Relaxed structures: Fm-3m Ag(110) on I-42d AgGaSe2(101)

6 cells of Ag(110) on 2 of AgGaSe2(101), with [1-10] along [010]; the film is strained by +3.6% and +1.9% in the plane and −1.6% along its normal. The learned potential PET-MAD placed the film on the substrate, for up to three pairs of terminations. DFT then relaxed up to 6 Å on each side of the interface, with the rest of the substrate held and the rest of the film rigid, and the same atoms of each slab alone.

The interface (Ag68Ga20Se40), relaxed in r2SCAN+rVV10:
128
Lattice="5.9815 0 0 0 12.4817 0 0 0 50.4" pbc="T T F"
Se 4.583 3.966 7.138
Se 1.592 10.207 7.138
Se 1.618 1.597 7.958
Se 4.609 7.838 7.958
Ga 5.629 5.726 8.227
Ga 2.638 11.967 8.227
Ga 2.992 3.384 8.812
Ga 0.001 9.625 8.812
Se 1.634 5.357 9.442
Se 4.625 11.598 9.442
Ag 0.161 1.218 10.113
Ag 3.152 7.459 10.113
Se 4.273 2.935 10.832
Se 1.282 9.176 10.832
Ag 0 4.845 11.452
Ag 2.991 11.086 11.452
Se 1.495 0.619 12.307
Se 4.486 6.859 12.307
Ga 2.991 2.449 12.802
Ga 0 8.69 12.802
Se 1.679 4.367 13.459
Se 4.67 10.608 13.459
Ga 0 0.045 14.115
Ga 2.991 6.286 14.115
Se 4.486 1.875 14.61
Se 1.495 8.116 14.61
Ag 0 3.882 15.427
Ag 2.991 10.123 15.427
Se 4.302 5.801 16.083
Se 1.311 12.041 16.083
Ag 2.991 1.478 16.74
Ag 0 7.719 16.74
Se 1.495 3.485 17.557
Se 4.486 9.726 17.557
Ga 2.991 5.315 18.052
Ga 0 11.556 18.052
Se 4.67 0.993 18.708
Se 1.679 7.234 18.708
Ga 0 2.912 19.365
Ga 2.991 9.152 19.365
Se 4.486 4.742 19.86
Se 1.495 10.983 19.86
Ag 2.991 0.508 20.677
Ag 0 6.749 20.677
Se 1.311 2.426 21.334
Se 4.302 8.667 21.334
Ag 2.991 4.345 21.99
Ag 0 10.586 21.99
Se 4.486 0.111 22.807
Se 1.495 6.352 22.807
Ga 0 1.941 23.302
Ga 2.991 8.182 23.302
Se 4.67 3.86 23.958
Se 1.679 10.1 23.958
Ga 0 5.778 24.615
Ga 2.991 12.019 24.615
Se 1.495 1.368 25.109
Se 4.486 7.609 25.109
Ag 2.991 3.374 25.927
Ag 0 9.615 25.927
Se 1.311 5.293 26.583
Se 4.302 11.534 26.583
Ag 0.229 0.711 27.298
Ag 3.255 6.979 27.379
Se 4.66 2.795 27.842
Se 1.636 9.04 27.949
Ga 5.961 4.716 28.495
Ga 3.048 10.903 28.584
Se 1.676 0.274 29.39
Se 4.72 6.523 29.504
Ga 3.106 2.228 29.578
Ga 0.149 8.507 29.755
Se 1.913 4.298 29.904
Se 4.733 10.452 30.275
Se 4.322 1.683 31.565
Ag 0.955 0.344 32.034
Ag 4.145 4.541 32.05
Se 1.173 8.374 31.972
Ag 3.875 8.69 32.059
Ag 1.062 4.52 32.264
Ag 5.534 6.634 33.43
Ag 5.541 10.717 33.399
Ag 2.514 10.822 33.427
Ag 2.591 2.373 33.49
Ag 2.657 6.546 33.473
Ag 5.701 2.504 33.63
Ag 1.073 0.313 34.846
Ag 4.102 0.309 34.825
Ag 4.101 4.546 34.87
Ag 1.073 8.692 34.914
Ag 4.054 8.718 34.881
Ag 1.129 4.553 34.97
Ag 2.602 2.415 36.294
Ag 2.586 6.624 36.316
Ag 5.581 6.618 36.308
Ag 2.589 10.77 36.286
Ag 5.569 10.763 36.281
Ag 5.564 2.42 36.354
Ag 4.079 0.343 37.704
Ag 1.095 0.358 37.703
Ag 1.094 4.519 37.742
Ag 4.077 4.518 37.7
Ag 1.095 8.698 37.716
Ag 4.085 8.685 37.717
Ag 2.588 2.438 39.134
Ag 5.579 2.438 39.134
Ag 2.588 6.599 39.134
Ag 5.579 6.599 39.134
Ag 2.588 10.76 39.134
Ag 5.579 10.76 39.134
Ag 1.099 0.359 40.521
Ag 4.089 0.359 40.521
Ag 1.099 4.519 40.521
Ag 4.089 4.519 40.521
Ag 1.099 8.68 40.521
Ag 4.089 8.68 40.521
Ag 2.592 2.438 42.014
Ag 5.583 2.438 42.014
Ag 2.592 6.599 42.014
Ag 5.583 6.599 42.014
Ag 2.592 10.759 42.014
Ag 5.583 10.759 42.014
Ag 1.093 0.358 43.274
Ag 4.084 0.358 43.274
Ag 1.093 4.518 43.274
Ag 4.084 4.518 43.274
Ag 1.093 8.679 43.274
Ag 4.084 8.679 43.274

The strained slab of Fm-3m Ag(110) alone (Ag48), relaxed in r2SCAN+rVV10:
48
Lattice="5.9815 0 0 0 12.4817 0 0 0 23.04" pbc="T T F"
Ag 2.593 2.439 6.665
Ag 5.583 2.444 6.666
Ag 2.589 6.608 6.666
Ag 5.582 6.602 6.666
Ag 2.587 10.765 6.667
Ag 5.579 10.768 6.665
Ag 1.098 0.362 7.924
Ag 4.089 0.362 7.924
Ag 1.105 4.521 7.92
Ag 4.09 4.522 7.92
Ag 1.095 8.685 7.921
Ag 4.087 8.684 7.92
Ag 2.598 2.439 9.425
Ag 5.589 2.442 9.426
Ag 2.6 6.6 9.425
Ag 5.591 6.6 9.426
Ag 2.604 10.762 9.426
Ag 5.592 10.761 9.425
Ag 1.105 0.359 10.801
Ag 4.097 0.36 10.801
Ag 1.099 4.52 10.803
Ag 4.088 4.521 10.802
Ag 1.108 8.681 10.802
Ag 4.097 8.679 10.802
Ag 2.594 2.439 12.235
Ag 5.585 2.439 12.235
Ag 2.594 6.6 12.235
Ag 5.585 6.6 12.235
Ag 2.594 10.761 12.235
Ag 5.585 10.761 12.235
Ag 1.104 0.36 13.622
Ag 4.095 0.36 13.622
Ag 1.104 4.52 13.622
Ag 4.095 4.52 13.622
Ag 1.104 8.681 13.622
Ag 4.095 8.681 13.622
Ag 2.598 2.439 15.115
Ag 5.588 2.439 15.115
Ag 2.598 6.6 15.115
Ag 5.588 6.6 15.115
Ag 2.598 10.76 15.115
Ag 5.588 10.76 15.115
Ag 1.099 0.359 16.375
Ag 4.089 0.359 16.375
Ag 1.099 4.519 16.375
Ag 4.089 4.519 16.375
Ag 1.099 8.68 16.375
Ag 4.089 8.68 16.375

The interface (Ag68Ga20Se40), relaxed in r2SCAN+rVV10:
128
Lattice="5.9815 0 0 0 12.4817 0 0 0 50.4" pbc="T T F"
Se 3.884 0.16 7.058
Se 0.893 6.401 7.058
Ag 2.8 4.954 7.604
Ag 5.791 11.195 7.604
Ag 5.674 1.465 8.392
Ag 2.684 7.706 8.392
Se 4.622 3.883 8.884
Se 1.631 10.124 8.884
Ga 0.081 5.856 9.22
Ga 3.072 12.097 9.22
Se 1.711 1.488 9.993
Se 4.702 7.729 9.993
Ga 2.996 3.444 10.634
Ga 0.005 9.684 10.634
Se 1.492 5.259 11.118
Se 4.483 11.5 11.118
Ag 0 1.016 11.94
Ag 2.991 7.256 11.94
Se 4.302 2.934 12.596
Se 1.311 9.175 12.596
Ag 0 4.853 13.252
Ag 2.991 11.094 13.252
Se 1.495 0.619 14.07
Se 4.486 6.859 14.07
Ga 2.991 2.449 14.564
Ga 0 8.69 14.564
Se 1.679 4.367 15.221
Se 4.67 10.608 15.221
Ga 0 0.045 15.877
Ga 2.991 6.286 15.877
Se 4.486 1.875 16.372
Se 1.495 8.116 16.372
Ag 0 3.882 17.189
Ag 2.991 10.123 17.189
Se 4.302 5.801 17.846
Se 1.311 12.041 17.846
Ag 2.991 1.478 18.502
Ag 0 7.719 18.502
Se 1.495 3.485 19.32
Se 4.486 9.726 19.32
Ga 2.991 5.315 19.814
Ga 0 11.556 19.814
Se 4.67 0.993 20.471
Se 1.679 7.234 20.471
Ga 0 2.912 21.127
Ga 2.991 9.152 21.127
Se 4.486 4.742 21.622
Se 1.495 10.983 21.622
Ag 2.991 0.508 22.439
Ag 0 6.749 22.439
Se 1.311 2.426 23.096
Se 4.302 8.667 23.096
Ag 2.991 4.345 23.752
Ag 0 10.586 23.752
Se 4.486 0.111 24.57
Se 1.495 6.352 24.57
Ga 0 1.941 25.064
Ga 2.991 8.182 25.064
Se 4.67 3.86 25.72
Se 1.679 10.1 25.72
Ga 0 5.778 26.377
Ga 2.991 12.019 26.377
Se 1.495 1.368 26.872
Se 4.486 7.609 26.872
Ag 2.865 3.452 27.597
Ag 5.906 9.67 27.659
Se 4.33 11.628 28.315
Se 1.339 5.431 28.356
Ag 5.974 1.119 29.048
Ag 3.281 7.152 29.191
Se 1.631 9.175 29.614
Se 4.359 3.054 29.731
Ga 5.944 4.789 30.209
Ga 2.974 11.074 30.247
Se 1.712 0.492 30.94
Se 4.846 6.699 31.245
Ga 0.481 8.639 31.656
Ga 3.353 2.268 31.833
Se 4.771 10.82 31.828
Se 1.236 3.761 32.02
Ag 4.958 0.724 33.419
Ag 5.131 5.143 33.547
Ag 1.941 0.663 33.596
Ag 2.305 5.424 33.57
Ag 2.067 9.048 33.634
Ag 4.975 9.087 33.764
Ag 3.606 2.897 34.702
Ag 0.56 2.899 34.826
Ag 0.601 7.107 35.029
Ag 0.555 11.209 34.997
Ag 3.529 11.198 34.973
Ag 3.649 7.107 35.132
Ag 5.079 0.848 36.3
Ag 2.075 0.868 36.334
Ag 2.1 4.938 36.33
Ag 5.07 4.927 36.339
Ag 2.102 9.172 36.433
Ag 5.08 9.171 36.487
Ag 3.579 2.896 37.727
Ag 0.59 2.898 37.752
Ag 0.59 7.028 37.805
Ag 0.594 11.256 37.813
Ag 3.583 11.285 37.795
Ag 3.572 7.04 37.868
Ag 2.085 0.825 39.21
Ag 5.076 0.825 39.21
Ag 2.085 4.986 39.21
Ag 5.076 4.986 39.21
Ag 2.085 9.146 39.21
Ag 5.076 9.146 39.21
Ag 0.596 2.906 40.597
Ag 3.586 2.906 40.597
Ag 0.596 7.067 40.597
Ag 3.586 7.067 40.597
Ag 0.596 11.227 40.597
Ag 3.586 11.227 40.597
Ag 2.089 0.825 42.09
Ag 5.08 0.825 42.09
Ag 2.089 4.986 42.09
Ag 5.08 4.986 42.09
Ag 2.089 9.146 42.09
Ag 5.08 9.146 42.09
Ag 0.59 2.905 43.35
Ag 3.581 2.905 43.35
Ag 0.59 7.066 43.35
Ag 3.581 7.066 43.35
Ag 0.59 11.226 43.35
Ag 3.581 11.226 43.35
